Relaxed surfaces of Ba3As2O8 (R-3m)

Miller indices refer to the conventional cell with roughly a = 5.8 Å, c = 21.2 Å. A slab's termination, or an adsorbate's site, needn't be the most stable one. Unless it was free, the lattice is the bulk crystal's, which may come from another functional.

A (0001) slab (6 As, 9 Ba and 24 O atoms), relaxed in r2SCAN with the first 15 atoms held:
39
Lattice="5.7831 0 0 -2.8916 5.0083 0 0 0 35.4121" pbc="T T F"
Ba 2.892 1.669 13.317
Ba 0 3.339 14.997
O 1.384 0.799 15.561
O 4.399 0.799 15.561
O 2.892 3.41 15.561
As 0 0 16.136
O 0 3.339 17.591
Ba 2.892 1.669 17.706
O 0 0 17.821
As 0 3.339 19.277
O -1.384 2.54 19.851
O 1.384 2.54 19.851
O 0 4.937 19.851
Ba 0 0 20.415
Ba 2.892 1.669 22.095
Ba 0 0 8.053
O 2.892 0.083 8.459
O 1.518 2.463 8.459
O 4.265 2.463 8.459
As 2.892 1.669 9.053
O 0 0 10.509
Ba 0 3.339 10.561
O 2.892 1.669 10.745
As 0 0 12.201
O 0 1.601 12.754
O -1.505 4.208 12.754
O 1.505 4.208 12.754
O 0 1.738 22.658
O -1.387 4.139 22.658
O 1.387 4.139 22.658
As 0 3.339 23.211
O 2.892 1.669 24.667
Ba 0 0 24.851
O 0 3.339 24.903
As 2.892 1.669 26.36
O 1.518 0.876 26.953
O 4.265 0.876 26.953
O 2.892 3.256 26.953
Ba 0 3.339 27.359
